Relaxed surfaces of NbTi2O6 (P42/mnm)

Miller indices refer to the conventional cell with roughly a = 4.7 Å, c = 9.0 Å. A slab's termination, or an adsorbate's site, needn't be the most stable one. Unless it was free, the lattice is the bulk crystal's, which may come from another functional.

A (110) slab (6 Nb, 36 O and 12 Ti atoms, net moment 3.5 μB), relaxed in RPBE:
54
Lattice="6.7342 0 0 0 9.0598 0 0 0 24.154" pbc="T T F"
O 0 0 7.473
O 0 2.993 7.457
O 0 6.067 7.457
O 2.092 1.5 8.485
O 4.642 1.5 8.485
O 2.097 4.53 8.469
O 4.638 4.53 8.469
O 2.092 7.559 8.485
O 4.642 7.559 8.485
Ti 0 1.481 8.555
Nb 0 4.53 8.584
Ti 0 7.578 8.555
Ti 3.367 3.025 8.776
Ti 3.367 6.035 8.776
Nb 3.367 0 8.911
O 0 0 10.048
O 0 3.049 10.054
O 0 6.01 10.054
O 3.367 3.007 10.621
O 3.367 6.053 10.621
O 3.367 0 10.751
Nb 0 0 12.077
O 1.365 1.517 12.077
O 5.369 1.517 12.077
Ti 3.367 1.69 12.077
Ti 0 3.022 12.077
O 1.36 4.53 12.077
Nb 3.367 4.53 12.077
O 5.375 4.53 12.077
Ti 0 6.038 12.077
Ti 3.367 7.37 12.077
O 1.365 7.543 12.077
O 5.369 7.543 12.077
O 3.367 0 13.403
O 3.367 3.007 13.533
O 3.367 6.053 13.533
O 0 0 14.106
O 0 3.049 14.1
O 0 6.01 14.1
Nb 3.367 0 15.243
Ti 3.367 3.025 15.378
Ti 3.367 6.035 15.378
Ti 0 1.481 15.599
Nb 0 4.53 15.57
Ti 0 7.578 15.599
O 2.092 1.5 15.669
O 4.642 1.5 15.669
O 2.097 4.53 15.685
O 4.638 4.53 15.685
O 2.092 7.559 15.669
O 4.642 7.559 15.669
O 0 0 16.681
O 0 2.993 16.697
O 0 6.067 16.697

A (110) slab with C added as an adsorbate (1 C, 6 Nb, 36 O and 12 Ti atoms, net moment 1.4 μB), relaxed in RPBE with the first 33 atoms held:
55
Lattice="6.7342 0 0 0 9.0598 0 0 0 24.154" pbc="T T F"
O 0 0 6.223
O 0 2.993 6.207
O 0 6.067 6.207
O 2.092 1.5 7.235
O 4.642 1.5 7.235
O 2.097 4.53 7.219
O 4.638 4.53 7.219
O 2.092 7.559 7.235
O 4.642 7.559 7.235
Ti 0 1.481 7.305
Nb 0 4.53 7.334
Ti 0 7.578 7.305
Ti 3.367 3.025 7.526
Ti 3.367 6.035 7.526
Nb 3.367 0 7.661
O 0 0 8.798
O 0 3.049 8.804
O 0 6.01 8.804
O 3.367 3.007 9.371
O 3.367 6.053 9.371
O 3.367 0 9.501
Nb 0 0 10.827
O 1.365 1.517 10.827
O 5.369 1.517 10.827
Ti 3.367 1.69 10.827
Ti 0 3.022 10.827
O 1.36 4.53 10.827
Nb 3.367 4.53 10.827
O 5.375 4.53 10.827
Ti 0 6.038 10.827
Ti 3.367 7.37 10.827
O 1.365 7.543 10.827
O 5.369 7.543 10.827
O 3.35 9.056 12.103
O 3.354 3.009 12.217
O 3.403 6.035 12.269
O 6.733 3.152 12.77
O 0.004 6.03 12.815
O 0.014 8.984 12.796
O 1.929 1.515 13.93
O 4.802 1.472 13.983
Ti 3.414 5.967 14.109
Nb 3.408 8.991 14.052
Ti 3.422 2.95 14.204
Ti 6.655 1.347 14.301
Nb 0.052 4.42 14.311
Ti 0.05 7.442 14.304
O 2.122 4.501 14.396
O 4.663 7.44 14.41
O 2.115 7.456 14.355
O 4.671 4.521 14.452
C 2.602 1.423 15.231
O 6.723 2.917 15.408
O 0.049 5.999 15.425
O 6.704 8.967 15.381

A (110) slab with C added as an adsorbate (1 C, 6 Nb, 36 O and 12 Ti atoms, net moment 1.5 μB), relaxed in RPBE with the first 33 atoms held:
55
Lattice="6.7342 0 0 0 9.0598 0 0 0 24.154" pbc="T T F"
O 0 0 6.223
O 0 2.993 6.207
O 0 6.067 6.207
O 2.092 1.5 7.235
O 4.642 1.5 7.235
O 2.097 4.53 7.219
O 4.638 4.53 7.219
O 2.092 7.559 7.235
O 4.642 7.559 7.235
Ti 0 1.481 7.305
Nb 0 4.53 7.334
Ti 0 7.578 7.305
Ti 3.367 3.025 7.526
Ti 3.367 6.035 7.526
Nb 3.367 0 7.661
O 0 0 8.798
O 0 3.049 8.804
O 0 6.01 8.804
O 3.367 3.007 9.371
O 3.367 6.053 9.371
O 3.367 0 9.501
Nb 0 0 10.827
O 1.365 1.517 10.827
O 5.369 1.517 10.827
Ti 3.367 1.69 10.827
Ti 0 3.022 10.827
O 1.36 4.53 10.827
Nb 3.367 4.53 10.827
O 5.375 4.53 10.827
Ti 0 6.038 10.827
Ti 3.367 7.37 10.827
O 1.365 7.543 10.827
O 5.369 7.543 10.827
O 3.334 0.006 12.12
O 3.412 2.982 12.229
O 3.419 6.085 12.227
O 6.694 2.964 12.82
O 6.695 6.051 12.807
O 6.687 9.049 12.806
O 2.053 4.544 13.649
Nb 3.246 0.02 13.966
Ti 3.371 3.081 14.207
Ti 3.367 6.016 14.204
Ti 6.614 1.562 14.289
O 4.67 4.549 14.301
Ti 6.612 7.643 14.316
O 2.066 1.519 14.357
O 4.587 1.461 14.4
Nb 0.079 4.597 14.352
O 2.062 7.583 14.351
O 4.583 7.645 14.41
C 2.18 4.552 15.11
O 6.728 0.034 15.376
O 6.607 2.986 15.412
O 6.609 6.146 15.419

A (110) slab with C added as an adsorbate (1 C, 6 Nb, 36 O and 12 Ti atoms, net moment 3.6 μB), relaxed in RPBE with the first 33 atoms held:
55
Lattice="6.7342 0 0 0 9.0598 0 0 0 24.154" pbc="T T F"
O 0 0 6.223
O 0 2.993 6.207
O 0 6.067 6.207
O 2.092 1.5 7.235
O 4.642 1.5 7.235
O 2.097 4.53 7.219
O 4.638 4.53 7.219
O 2.092 7.559 7.235
O 4.642 7.559 7.235
Ti 0 1.481 7.305
Nb 0 4.53 7.334
Ti 0 7.578 7.305
Ti 3.367 3.025 7.526
Ti 3.367 6.035 7.526
Nb 3.367 0 7.661
O 0 0 8.798
O 0 3.049 8.804
O 0 6.01 8.804
O 3.367 3.007 9.371
O 3.367 6.053 9.371
O 3.367 0 9.501
Nb 0 0 10.827
O 1.365 1.517 10.827
O 5.369 1.517 10.827
Ti 3.367 1.69 10.827
Ti 0 3.022 10.827
O 1.36 4.53 10.827
Nb 3.367 4.53 10.827
O 5.375 4.53 10.827
Ti 0 6.038 10.827
Ti 3.367 7.37 10.827
O 1.365 7.543 10.827
O 5.369 7.543 10.827
O 3.331 9.032 12.214
O 3.447 3.024 12.269
O 3.388 6.054 12.287
O 0.026 3.002 12.968
O 6.675 6.047 12.951
O 6.668 9.047 12.98
Nb 3.474 0.218 14.073
Ti 3.495 3.008 14.116
Ti 3.436 5.948 14.119
Ti 6.452 7.44 14.145
Ti 0.12 1.63 14.198
O 2.109 1.766 14.365
O 2.135 4.563 14.438
O 4.724 4.573 14.43
O 1.932 7.342 14.466
O 4.593 7.551 14.543
O 4.815 1.583 14.588
Nb 0.089 4.54 14.572
C 1.874 8.493 15.177
O 0.658 8.838 15.509
O 0.079 2.984 15.581
O 6.67 6.083 15.563

A (110) slab (6 Nb, 36 O and 12 Ti atoms, net moment 3.6 μB), relaxed in RPBE with the first 33 atoms held:
54
Lattice="6.7342 0 0 0 9.0598 0 0 0 24.154" pbc="T T F"
O 0 0 6.223
O 0 2.993 6.207
O 0 6.067 6.207
O 2.092 1.5 7.235
O 4.642 1.5 7.235
O 2.097 4.53 7.219
O 4.638 4.53 7.219
O 2.092 7.559 7.235
O 4.642 7.559 7.235
Ti 0 1.481 7.305
Nb 0 4.53 7.334
Ti 0 7.578 7.305
Ti 3.367 3.025 7.526
Ti 3.367 6.035 7.526
Nb 3.367 0 7.661
O 0 0 8.798
O 0 3.049 8.804
O 0 6.01 8.804
O 3.367 3.007 9.371
O 3.367 6.053 9.371
O 3.367 0 9.501
Nb 0 0 10.827
O 1.365 1.517 10.827
O 5.369 1.517 10.827
Ti 3.367 1.69 10.827
Ti 0 3.022 10.827
O 1.36 4.53 10.827
Nb 3.367 4.53 10.827
O 5.375 4.53 10.827
Ti 0 6.038 10.827
Ti 3.367 7.37 10.827
O 1.365 7.543 10.827
O 5.369 7.543 10.827
O 3.367 0.016 12.163
O 3.369 3.015 12.283
O 3.368 6.061 12.288
O 6.733 5.951 12.836
O 6.732 2.991 12.867
O 6.732 9.03 12.865
Nb 3.364 0.065 14.003
Ti 3.369 3.1 14.126
Ti 3.364 6.126 14.137
Ti 0 1.73 14.335
O 2.094 1.585 14.419
O 4.634 1.587 14.423
O 2.093 4.6 14.443
O 4.636 4.6 14.442
Nb 0 4.75 14.371
Ti 6.729 7.833 14.407
O 2.08 7.638 14.452
O 4.65 7.637 14.452
O 6.732 0.147 15.481
O 6.732 3.114 15.476
O 6.731 6.186 15.506
